Relaxed structures: amorphous In48Sn25Ga18Al9 oxide

A learned potential made each cell by melting and quenching, and DFT then relaxed it at 0 K.

A cell of the glass, with its volume free (Al3Ga7In18O62Sn10), relaxed in r2SCAN+rVV10:
100
Lattice="10.8592 0 0 0 10.8592 0 0 0 10.8592" pbc="T T T"
In 7.23 4.413 0.098
In 7.477 1.354 0.259
O 3.028 10.314 0.258
O 5.927 6.09 0.418
In 10.37 10.221 0.749
O 0.423 7.111 0.832
Ga 10.179 3.454 1.078
O 9.008 4.953 1.073
In 2.394 1.806 1.328
O 3.589 3.833 1.261
O 5.279 8.945 1.377
In 9.236 6.995 1.45
In 1.957 5.749 1.575
O 9.027 2.176 1.676
O 6.477 3.245 1.719
O 0.809 0.457 1.887
O 0.979 3.414 1.976
O 6.88 0.766 2.111
Sn 5.485 6.998 2.191
O 3.401 7.215 2.229
O 7.436 7.665 2.339
In 3.408 9.645 2.261
O 3.7 0.847 2.586
Ga 4.89 3.771 2.551
O 9.328 9.745 2.576
In 6.877 9.717 2.672
Sn 7.684 2.399 3.234
O 5.476 5.306 3.383
O 9.809 7.005 3.552
In 10.581 0.278 3.718
O 1.666 5.589 3.663
O 4.014 2.92 3.973
In 1.514 3.111 3.984
O 2.251 9.278 3.963
O 5.145 10.116 3.96
Al 4.673 1.061 4.083
Ga 9.142 8.612 4.113
O 7.982 4.043 4.234
O 5.269 7.528 4.166
O 9.038 1.42 4.461
In 2.929 7.309 4.464
O 6.294 1.639 4.6
O 10.561 3.908 4.737
O 7.609 9.442 4.736
O 1.256 1.111 4.78
Sn 10.843 5.875 4.825
Al 5.693 5.991 5.212
O 10.331 9.528 5.166
Ga 2.298 10.473 5.43
O 3.769 0.732 5.643
Sn 5.758 8.91 5.581
Al 8.981 3.86 5.675
O 3.881 5.914 5.76
O 1.079 7.227 5.805
O 2.127 3.476 5.857
In 7.767 0.745 5.951
In 4.118 3.748 5.979
O 9.293 5.617 6.163
O 3.856 8.579 6.224
O 6.014 4.554 6.258
O 6.639 7.161 6.282
Ga 0.275 8.758 6.645
O 8.036 2.824 6.849
O 6.231 10.426 6.881
O 1.647 9.874 7.066
Ga 4.745 0.608 7.2
Ga 1.286 2.683 7.231
O 4.973 2.404 7.433
O 10.438 3.423 7.482
In 3.228 7.107 7.616
O 8.882 0.404 7.677
In 8.413 6.719 7.671
O 9.804 8.436 7.911
Sn 6.529 3.551 8.004
O 0.773 1.229 8.254
O 2.295 3.83 8.295
O 1.376 6.927 8.477
O 4.323 5.487 8.607
O 3.873 10.732 8.581
Sn 9.666 1.962 8.755
O 7.189 5.303 8.844
O 7.191 7.983 8.895
In 0.543 4.828 9.038
In 8.291 9.762 9.043
Sn 2.08 0.13 9.319
O 9.784 6.099 9.296
O 4.303 8.043 9.302
Sn 5.738 6.697 9.352
O 7.887 2.768 9.558
Sn 0.04 7.744 9.718
O 5.494 3.456 9.871
Sn 3.527 3.89 9.91
O 0.716 9.66 9.912
O 6.631 10.714 9.973
O 2.711 1.956 10.189
O 10.624 3.145 10.179
O 9.29 0.519 10.258
In 4.862 9.783 10.251
O 2.055 5.139 10.515
O 9.267 8.584 10.754

A cell of the glass, with its volume free (Al4Ga7In19O63Sn9), relaxed in r2SCAN+rVV10:
102
Lattice="10.8975 0 0 0 10.8975 0 0 0 10.8975" pbc="T T T"
O 6.07 0.706 0.023
Ga 4.843 7.899 0.038
O 8.853 0.095 0.077
O 0.718 6.736 0.062
Ga 8.139 7.242 0.193
Ga 7.088 4.261 0.337
In 9.4 2.153 0.382
Sn 1.291 4.814 0.469
O 2.331 3.001 0.572
O 6.703 8.375 0.6
O 3.335 0.236 0.892
Al 1.379 8.201 0.901
O 0.611 9.746 0.913
In 4.166 4.055 1.134
O 5.913 5.426 1.383
O 7.708 2.906 1.479
In 1.458 0.843 1.707
Sn 6.421 1.353 1.908
O 8.535 6.709 1.871
O 10.857 4.615 1.973
O 4.462 8.147 1.972
O 10.465 1.67 2.196
Ga 3.838 9.929 2.23
O 2.662 5.068 2.253
O 5.057 2.704 2.428
O 1.185 7.611 2.572
O 7.86 0.345 2.805
O 5.322 10.763 2.84
In 10.254 6.482 2.931
In 6.725 6.546 3.001
In 3.361 6.81 3.147
O 2.25 10.125 3.138
O 2.309 2.09 3.496
In 1.211 3.891 3.556
Sn 9.437 1.152 3.83
O 5.028 6.085 4.148
O 7.095 8.271 4.21
In 4.216 2.828 4.279
O 9.945 8.09 4.262
Sn 0.923 9.017 4.263
O 8.145 2.706 4.358
O 8.2 5.807 4.543
In 6.499 10.208 4.487
O 0.13 10.883 4.562
O 0.15 5.467 4.657
O 10.74 2.618 4.763
O 2.601 7.79 4.762
O 8.377 0.077 5.235
O 5.625 1.209 5.186
In 9.377 4.199 5.182
O 2.569 4.427 5.192
O 5.822 3.806 5.328
In 1.474 1.428 5.449
Al 6.878 2.413 5.543
Sn 8.355 7.552 5.607
Ga 5.443 5.519 5.886
In 1.674 6.41 5.93
O 3.502 2.172 6.114
O 2.667 10.757 6.223
O 0.655 8.506 6.269
O 5.312 9.855 6.313
Al 4.423 0.562 6.516
O 6.473 6.886 6.663
Al 2.945 3.702 6.862
O 7.696 1.992 7.03
O 8.632 9.016 7.018
O 3.953 5.346 7.071
Sn 8.728 0.187 7.154
O 9.524 3.934 7.221
O 1.286 2.902 7.271
O 9.205 6.536 7.327
In 5.165 8.268 7.648
Sn 1.608 9.713 7.554
O 1.23 5.795 7.814
O 3.043 8.258 7.838
O 10.579 0.09 7.897
O 6.248 4.197 7.977
Ga 0.221 4.266 7.987
O 4.834 1.032 8.211
Ga 9.701 8.058 8.221
In 8.121 4.926 8.348
O 7.439 0.041 8.631
O 3.363 3.378 8.587
In 6.543 2.087 8.858
O 0.453 8.601 8.929
O 2.151 0.109 9.048
Sn 4.632 4.876 9.01
In 2.127 7.051 9.284
In 1.785 2.256 9.411
O 5.132 6.793 9.4
O 5.329 9.313 9.592
O 8.152 3.116 9.808
O 0.289 3.975 9.804
O 8.783 8.468 9.837
In 4.079 0.052 9.891
In 10.645 10.365 10.064
O 7.919 5.657 10.256
Sn 7.255 9.981 10.341
O 5.466 3.584 10.423
O 3.078 5.422 10.381
O 0.354 1.386 10.623
O 2.919 8.289 10.848

A cell of the glass, with its volume free (Al3Ga7In18O62Sn10), relaxed in r2SCAN+rVV10:
100
Lattice="10.9563 0 0 0 10.9563 0 0 0 10.9563" pbc="T T T"
In 7.72 5.501 0.029
O 4.956 3.835 0.46
O 9.51 0.587 0.677
Ga 1.731 5.253 0.69
Sn 2.679 8.036 0.726
O 1.145 1.363 0.805
O 3.376 6.111 0.879
O 10.222 8.855 0.947
Ga 0.154 10.485 0.909
Sn 6.028 2.417 1.416
O 4.355 8.971 1.353
O 6.943 9.195 1.465
O 7.654 3.758 1.59
O 8.907 6.395 1.553
O 6.313 6.141 1.768
O 4.399 1.05 2.054
In 4.603 5.106 2.16
O 6.909 0.907 2.347
O 0.922 5.073 2.295
In 8.705 8.426 2.321
O 2.034 7.904 2.638
In 5.489 10.279 2.596
In 8.89 0.892 2.746
Sn 1.25 1.632 2.832
O 0.504 10.728 2.756
Sn 7.798 5.435 2.959
O 10.366 2.342 3.12
O 2.646 3.073 3.07
Ga 0.661 6.667 3.117
O 5.268 3.221 3.184
Al 3.956 1.894 3.548
O 10.32 7.79 3.671
O 8.886 10.05 3.704
O 3.847 5.629 3.977
O 9.564 5.137 4.058
O 7.682 7.331 4.064
O 2.584 0.842 4.236
O 4.814 9.29 4.405
O 8.12 2.075 4.517
In 3.186 7.524 4.454
In 10.851 9.728 4.532
In 2.218 4.472 4.65
O 7.032 4.635 4.647
Ga 6.426 2.822 4.669
Sn 9.654 3.305 4.818
O 1.334 6.348 4.905
O 4.971 1.503 5.021
O 0.608 3.25 5.299
In 9.411 6.814 5.389
In 6.339 8.036 5.461
O 1.834 8.894 5.451
In 3.366 10.343 5.66
O 10.841 0.373 6.037
O 4.624 7.155 6.187
O 10.171 8.63 6.254
O 3.039 3.548 6.447
O 6.067 3.326 6.524
Ga 7.265 4.661 6.607
In 1.174 1.841 6.693
O 8.941 3.817 6.705
O 7.574 6.459 6.697
Ga 0.873 7.628 6.832
Sn 4.496 2.187 6.926
O 2.929 0.844 7.111
O 10.518 6.222 7.109
O 7.031 9.062 7.133
O 3.621 9.339 7.598
O 2.207 6.546 7.653
In 10.146 10.258 7.72
O 5.648 0.743 7.77
Sn 3.974 7.374 8.065
Al 6.916 10.522 8.064
O 0.808 3.343 8.164
O 8.424 0.486 8.253
In 2.551 4.547 8.314
O 0.9 8.925 8.338
In 9.964 4.588 8.355
In 8.009 7.51 8.412
O 4.368 5.48 8.762
O 0.766 0.663 8.894
O 4.385 2.709 8.889
Sn 2.385 10.203 9.038
O 9.194 9.006 9.118
O 7.133 4.448 9.214
Al 5.133 0.937 9.513
Ga 5.37 4.13 9.608
O 9.316 6.163 9.609
O 6.169 10.222 9.675
O 9.816 3.029 9.917
O 6.638 7.185 9.948
O 3.902 8.207 9.917
O 3.594 0.381 10.025
In 8.454 1.437 10.098
Sn 0.745 2.336 10.07
In 10.605 7.881 10.123
O 1.902 3.95 10.378
O 6.432 1.753 10.482
O 1.253 6.82 10.738
Sn 5.761 8.68 10.883
O 1.585 9.599 10.891

A cell of the glass, with its volume free (Al4Ga7In19O63Sn9), relaxed in r2SCAN+rVV10:
102
Lattice="10.8451 0 0 0 10.8451 0 0 0 10.8451" pbc="T T T"
O 5.925 2.787 0.026
O 4.483 5.316 0.143
In 5.894 8.195 0.174
Ga 6.318 0.887 0.428
Ga 8.726 5.908 0.666
O 10.469 4.203 0.841
O 10.188 9.529 0.817
O 7.824 4.258 0.86
O 1.678 6.097 0.947
O 6.784 9.904 0.993
O 7.045 6.723 1.109
O 3.984 7.889 1.149
In 0.754 8.07 1.168
O 8.119 1.329 1.333
O 4.874 0.948 1.662
In 5.798 5.112 1.884
O 9.986 6.725 1.877
In 3.38 10.25 1.855
Sn 8.937 3.015 2.125
Sn 0.744 4.991 2.363
In 9.592 10.789 2.399
O 10.52 1.84 2.483
O 1.923 8.871 2.705
O 4.385 3.921 2.921
O 8.611 8.995 2.944
O 2.578 1.052 2.978
In 3.606 7.443 3.204
O 4.716 9.37 3.216
In 6.771 9.93 3.203
Sn 4.355 1.978 3.308
O 1.62 3.444 3.334
O 9.841 4.471 3.292
Al 9.256 7.465 3.367
O 7.366 3.19 3.524
O 2.108 5.985 3.575
O 5.356 6.382 3.591
Al 1.03 1.687 3.683
O 0.181 10.842 4.076
O 8.236 0.431 4.176
O 8.048 6.527 4.166
O 5.737 0.868 4.295
O 10.64 7.56 4.465
Sn 2.865 4.464 4.639
Al 7.309 1.84 4.777
In 1.42 9.281 4.799
In 8.459 4.576 4.858
Ga 6.407 6.843 5.081
O 6.54 8.846 5.142
O 3.839 2.758 5.225
O 3.218 8.08 5.216
In 4.579 9.835 5.289
O 9.113 2.543 5.402
O 1.044 2.044 5.495
O 2.817 10.793 5.483
In 9.66 0.251 5.786
O 4.018 5.363 6.036
O 1.392 4.583 6.085
O 6.888 5.219 6.058
Ga 10.178 7.491 6.227
O 6.61 2.326 6.351
O 10.809 9.36 6.417
Sn 10.651 3.245 6.576
In 2.748 1.612 6.676
O 9.596 5.004 6.66
In 5.416 3.979 6.796
O 5.814 7.301 6.978
O 8.529 7.572 7.04
In 3.762 7.168 7.125
O 7.931 10.719 7.129
Sn 7.01 8.931 7.25
O 5.195 10.13 7.327
O 10.368 1.416 7.456
O 0.538 7.016 7.54
O 2.738 8.899 7.697
Ga 1.38 5.416 7.755
In 6.171 1.092 7.943
O 4.332 2.644 8.032
In 8.096 5.729 8.003
O 2.362 0.574 8.448
O 0.694 3.845 8.431
In 0.8 8.999 8.371
O 2.962 5.783 8.657
O 6.752 4.356 8.772
Sn 3.808 9.959 9.013
O 9.911 9.96 9.02
Sn 9.434 1.071 9.138
O 7.09 8.727 9.283
O 9.193 3.179 9.527
O 4.439 8.05 9.476
O 7.511 1.372 9.557
O 5.173 0.353 9.737
O 9.052 6.618 9.846
In 4.185 3.498 9.996
Al 7.456 3.302 10.053
O 1.521 8.025 10.093
Ga 1.927 1.152 10.178
Ga 0.204 3.375 10.162
In 8.842 8.745 10.315
O 0.12 1.462 10.384
Sn 3.113 6.757 10.484
O 2.27 2.917 10.561
O 2.664 10.423 10.779

A cell of the glass, with its volume free (Al3Ga7In18O62Sn10), relaxed in r2SCAN+rVV10:
100
Lattice="10.7249 0 0 0 10.7249 0 0 0 10.7249" pbc="T T T"
O 2.264 5.283 0.168
Sn 1.674 8.861 0.304
O 5.534 1.417 0.444
Sn 3.996 6.326 0.405
O 8.09 1.585 0.634
O 2.798 2.133 0.596
O 0.011 1.742 0.728
O 8.034 9.767 0.737
O 7.39 4.12 0.942
O 0.567 7.223 0.935
O 4.647 4.369 1.018
O 8.605 7.189 0.966
O 5.89 6.567 1.231
Al 9.794 8.478 1.248
O 10.535 4.783 1.295
In 9.309 3.14 1.415
O 3.1 10.103 1.625
O 0.457 9.694 1.706
Sn 6.691 0.376 1.79
In 1.377 0.835 1.944
O 3.137 7.008 2.146
O 5.8 9.193 2.098
Ga 6.092 4.845 2.201
In 3.93 2.837 2.277
In 1.211 5.859 2.501
In 7.389 7.733 2.574
Sn 3.946 8.665 2.889
O 9.421 8.393 3.019
O 5.299 1.301 3.083
O 2.509 4.433 3.211
O 7.797 0.122 3.419
O 7.311 5.667 3.37
O 2.565 1.657 3.457
O 9.078 2.99 3.507
O 5.189 3.916 3.722
O 10.717 0.686 3.812
O 2.174 8.737 4.001
In 10.674 9.309 4.327
Ga 8.97 1.276 4.353
In 9.018 4.876 4.38
O 0.047 5.952 4.365
O 4.714 6.508 4.431
In 3.995 0.58 4.618
O 4.706 9.391 4.614
O 7.168 7.817 4.659
Sn 3.475 4.996 4.867
In 1.203 1.897 5.091
In 6.941 9.762 5.088
Al 6.329 6.369 5.16
In 6.175 3.087 5.391
O 7.591 1.667 5.641
O 8.97 10.268 5.735
O 2.257 0.231 5.832
O 2.382 3.474 5.815
O 7.414 4.87 5.755
Ga 2.587 8.329 5.761
O 2.404 6.388 5.967
O 0.683 8.443 6.136
O 10.117 2.046 6.16
O 4.808 1.627 6.261
O 4.697 4.252 6.432
Sn 0.397 6.401 6.438
O 10.138 4.664 6.757
O 9.227 7.227 6.8
O 6.07 9.81 6.936
O 5.969 6.557 6.953
Ga 3.462 2.691 7.248
Sn 8.612 0.867 7.28
O 3.224 8.934 7.388
In 8.035 5.787 7.647
Al 5.477 0.473 7.802
O 1.735 2.021 7.825
Sn 0.031 3.079 7.817
Sn 2.081 10.679 7.847
O 0.083 10.578 7.958
Ga 5.068 5.03 8.094
In 5.119 8.147 8.131
In 10.039 8.654 8.108
O 6.78 1.566 8.236
O 3.877 0.879 8.425
O 0.664 6.895 8.518
O 8.442 10.115 8.7
O 9.314 2.092 8.785
O 3.871 3.649 8.818
O 6.704 4.51 8.867
O 4.543 6.368 9.186
O 7.144 7.575 9.154
O 0.886 3.96 9.355
O 9.154 5.359 9.444
O 5.534 9.904 9.428
Ga 7.236 9.258 9.865
O 1.995 10.476 9.883
In 6.818 2.698 10.023
Ga 2.56 3.561 10.158
Sn 0.261 5.723 10.188
O 10.338 9.026 10.227
In 9.696 0.403 10.268
In 3.954 0.259 10.53
In 7.446 5.972 10.541
O 3.397 8.16 10.453

A cell of the glass, with its volume free (Al4Ga6In18O60Sn9), relaxed in r2SCAN+rVV10:
97
Lattice="10.7253 0 0 0 10.7253 0 0 0 10.7253" pbc="T T T"
O 4.543 0.978 0.109
O 3.703 4.037 0.086
O 1.002 4.649 0.166
O 9.067 3.404 0.253
Ga 2.733 0.68 0.42
O 1.133 7.231 0.521
O 3.987 8.18 0.454
In 9.371 1.377 0.56
O 7.654 0.245 0.655
O 1.669 2.149 0.903
O 9.401 6.142 1.289
Sn 2.233 8.635 1.325
O 7.042 8.423 1.411
In 6.061 1.194 1.544
Al 9.062 4.433 1.664
In 6.582 6.442 1.718
Ga 3.923 4.207 1.915
In 0.897 5.704 2.028
O 2.932 10.379 2.078
In 9.205 8.262 2.189
O 7.442 4.629 2.304
O 10.283 1.1 2.36
O 5.064 2.877 2.435
O 0.441 8.996 2.5
O 10.378 3.989 2.684
Sn 1.037 2.498 2.82
O 2.305 4.201 2.789
O 4.873 5.61 2.847
O 7.664 2.029 3.027
O 2.38 7.186 2.976
O 5.547 0.151 3.322
O 10.468 6.641 3.57
O 7.672 7.178 3.58
In 6.559 9.026 3.579
Sn 6.482 3.525 3.682
O 8.549 9.857 3.682
O 2.746 1.792 3.857
O 4.537 8.507 4.02
Sn 3.643 10.51 3.956
Sn 9.035 1.044 4.076
Sn 0.915 8.135 4.295
Sn 3.822 6.622 4.392
O 10.72 2.167 4.609
In 8.911 5.948 4.836
O 1.808 9.945 4.791
Al 3.385 3.02 5.035
O 7.509 4.399 5.127
O 5.152 3.032 5.172
O 3.079 4.779 5.374
O 2.321 7.367 5.61
O 10.179 8.139 5.696
O 4.151 0.082 5.89
In 0.894 0.818 5.933
O 6.945 9.188 5.883
O 9.552 0.191 6
O 7.559 1.713 5.992
O 5.01 6.489 6.104
O 10.54 5.513 6.223
Ga 8.811 9.24 6.203
O 2.396 2.4 6.399
In 6.073 0.297 6.604
O 8.17 6.583 6.722
In 6.514 3.513 6.785
In 0.826 3.901 6.821
In 6.453 7.521 7.15
In 2.542 8.59 7.224
O 10.624 2.202 7.392
In 3.746 5.333 7.393
Ga 9.944 6.967 7.393
O 1.445 10.401 7.592
Sn 8.837 1.46 7.74
In 3.236 0.813 7.763
O 5.122 1.772 7.858
O 9.059 8.758 8.018
O 0.848 7.796 8.199
O 7.365 0.164 8.253
O 8.009 3.27 8.253
O 5.304 4.335 8.326
O 2.067 4.489 8.445
O 3.981 9.603 8.377
O 3.427 7.013 8.623
O 9.946 5.929 8.982
O 6.139 8.16 9.095
In 0.091 9.539 9.192
O 9.763 0.619 9.422
O 2.759 2.048 9.378
In 1.361 6.203 9.498
Al 4.397 8.271 9.509
Sn 4.803 2.702 9.627
Ga 7.648 4.009 9.906
In 7.568 9.527 9.88
Al 2.046 3.424 10.293
Ga 8.986 6.692 10.297
O 7.316 5.794 10.361
O 1.681 9.984 10.537
O 9.317 8.529 10.633
O 6.434 2.874 10.69
